Relaxed structures: Sn(100) on ZrO2(100) (polar orthorhombic hafnia structure)

The metal film is strained to fit the substrate, and the learned potential PET-MAD placed it. DFT then relaxed the substrate's upper half and the film's two nearest planes, with the rest of the film rigid.

The strained film alone (48 Sn atoms), relaxed in r2SCAN+rVV10:
48
Lattice="0 10.1686 0 -10.1227 -5.0843 0 0 0 32.2973" pbc="T T F"
Sn -2.118 0.981 16.885
Sn -5.508 6.047 16.89
Sn -8.93 0.99 17.065
Sn -7.238 -1.562 17.776
Sn -3.902 3.502 17.79
Sn -0.539 8.618 17.806
Sn -4.253 -0.927 17.929
Sn -7.654 4.129 17.901
Sn -0.921 4.124 17.932
Sn -9.446 -3.558 17.978
Sn -6.103 1.511 17.979
Sn -2.739 6.593 17.99
Sn -2.228 0.94 19.947
Sn -5.584 6.011 19.941
Sn -8.998 0.95 20.11
Sn -7.305 -1.625 20.771
Sn -3.944 3.465 20.796
Sn -0.584 8.57 20.811
Sn -9.459 -3.664 20.937
Sn -4.306 -1.079 20.889
Sn -6.095 1.417 20.921
Sn -7.67 4.006 20.861
Sn -0.948 3.979 20.897
Sn -2.715 6.506 20.93
Sn -9.511 -4.094 23.852
Sn -7.824 -1.552 23.852
Sn -4.028 -0.916 23.852
Sn -6.137 0.991 23.852
Sn -9.089 1.626 23.852
Sn -2.341 1.626 23.852
Sn -4.45 3.533 23.852
Sn -7.402 4.168 23.852
Sn -0.654 4.168 23.852
Sn -2.762 6.075 23.852
Sn -5.715 6.711 23.852
Sn -1.075 8.617 23.852
Sn -9.089 -3.458 26.785
Sn -4.45 -1.552 26.785
Sn -7.402 -0.916 26.785
Sn -9.511 0.991 26.785
Sn -2.762 0.991 26.785
Sn -5.715 1.626 26.785
Sn -7.824 3.533 26.785
Sn -1.075 3.533 26.785
Sn -4.028 4.168 26.785
Sn -6.137 6.075 26.785
Sn -2.341 6.711 26.785
Sn -0.654 9.253 26.785

The substrate's slab alone (64 O and 32 Zr atoms), relaxed in r2SCAN+rVV10:
96
Lattice="0 10.1686 0 -10.1227 -5.0843 0 0 0 32.2973" pbc="T T F"
O -10.093 -3.797 5.5
O -10.093 1.287 5.5
O -5.031 1.287 5.5
O -5.031 6.371 5.5
O -7.622 -1.082 5.714
O -2.561 -1.082 5.714
O -7.622 4.002 5.714
O -2.561 4.002 5.714
Zr -8.908 -2.521 6.45
Zr -8.908 2.564 6.45
Zr -3.847 2.564 6.45
Zr -3.847 7.648 6.45
Zr -6.284 0.098 6.616
Zr -1.223 0.098 6.616
Zr -6.284 5.182 6.616
Zr -1.223 5.182 6.616
O -7.37 -3.423 7.29
O -7.37 1.661 7.29
O -2.308 1.661 7.29
O -2.308 6.746 7.29
O -10.01 -1.228 7.591
O -4.948 -1.228 7.591
O -10.01 3.856 7.591
O -4.948 3.856 7.591
O -10.007 -3.762 8.09
O -10.007 1.322 8.09
O -4.946 1.322 8.09
O -4.946 6.406 8.09
O -7.329 -0.785 8.458
O -2.267 -0.784 8.458
O -7.329 4.3 8.458
O -2.267 4.3 8.458
Zr -6.279 -2.502 9.055
Zr -6.279 2.582 9.055
Zr -1.218 2.582 9.055
Zr -1.218 7.666 9.055
Zr -8.959 0.035 9.337
Zr -3.897 0.035 9.337
Zr -8.959 5.119 9.337
Zr -3.897 5.119 9.337
O -7.946 -3.253 9.902
O -7.946 1.831 9.902
O -2.885 1.831 9.902
O -2.885 6.916 9.902
O -5.255 -1.271 10.425
O -5.255 3.813 10.425
O -0.193 3.813 10.425
O -0.193 8.898 10.425
O -5.255 1.271 10.615
O -0.193 1.271 10.615
O -5.255 6.356 10.615
O -0.193 6.356 10.615
O -7.93 -0.747 11.105
O -2.868 -0.747 11.105
O -7.93 4.337 11.105
O -2.868 4.337 11.105
Zr -8.958 -2.513 11.699
Zr -8.958 2.571 11.699
Zr -3.897 2.571 11.699
Zr -3.897 7.655 11.699
Zr -6.282 0.028 11.976
Zr -1.221 0.028 11.976
Zr -6.282 5.112 11.976
Zr -1.221 5.112 11.976
O -7.338 -3.351 12.58
O -7.338 1.733 12.58
O -2.277 1.733 12.58
O -2.277 6.817 12.58
O -10.007 -1.223 12.944
O -4.945 -1.223 12.944
O -10.007 3.861 12.944
O -4.945 3.861 12.944
O -10.014 -3.776 13.447
O -10.014 1.308 13.447
O -4.953 1.308 13.447
O -4.953 6.393 13.447
O -7.377 -0.899 13.733
O -2.315 -0.899 13.733
O -7.377 4.185 13.733
O -2.315 4.185 13.733
Zr -6.286 -2.454 14.419
Zr -6.286 2.631 14.419
Zr -1.225 2.63 14.419
Zr -1.225 7.715 14.419
Zr -8.909 0.013 14.579
Zr -3.847 0.013 14.579
Zr -8.909 5.098 14.579
Zr -3.847 5.098 14.579
O -7.62 -3.637 15.32
O -7.62 1.447 15.32
O -2.559 1.448 15.32
O -2.559 6.532 15.32
O -10.095 -1.261 15.531
O -5.034 -1.261 15.531
O -10.095 3.823 15.531
O -5.034 3.823 15.531

The strained film alone (48 Sn atoms), relaxed in r2SCAN+rVV10:
48
Lattice="0 10.1686 0 -10.1227 -5.0843 0 0 0 32.2973" pbc="T T F"
Sn -9.336 -4.069 17.613
Sn -7.649 -1.527 17.613
Sn -4.109 -1.373 17.613
Sn -5.961 1.015 17.613
Sn -9.17 1.169 17.613
Sn -2.422 1.169 17.613
Sn -4.274 3.557 17.613
Sn -7.483 3.712 17.613
Sn -0.735 3.711 17.613
Sn -2.587 6.099 17.613
Sn -5.796 6.254 17.613
Sn -0.9 8.642 17.613
Sn -9.217 -3.966 20.593
Sn -4.221 -1.471 20.592
Sn -7.53 -1.424 20.593
Sn -9.282 1.071 20.592
Sn -5.843 1.118 20.593
Sn -2.534 1.071 20.592
Sn -7.595 3.613 20.592
Sn -0.847 3.613 20.592
Sn -4.156 3.66 20.593
Sn -5.908 6.155 20.592
Sn -2.469 6.202 20.593
Sn -0.782 8.744 20.593
Sn -9.465 -4.311 23.612
Sn -7.778 -1.768 23.612
Sn -3.982 -1.133 23.612
Sn -6.091 0.774 23.612
Sn -9.044 1.409 23.612
Sn -2.295 1.409 23.612
Sn -4.404 3.316 23.612
Sn -7.357 3.951 23.612
Sn -0.608 3.951 23.612
Sn -2.717 5.858 23.612
Sn -5.669 6.494 23.612
Sn -1.03 8.4 23.612
Sn -9.044 -3.675 26.546
Sn -4.404 -1.768 26.546
Sn -7.357 -1.133 26.546
Sn -9.465 0.774 26.546
Sn -2.717 0.774 26.546
Sn -5.67 1.409 26.546
Sn -7.778 3.316 26.546
Sn -1.03 3.316 26.546
Sn -3.982 3.951 26.546
Sn -6.091 5.858 26.546
Sn -2.295 6.494 26.546
Sn -0.608 9.036 26.546
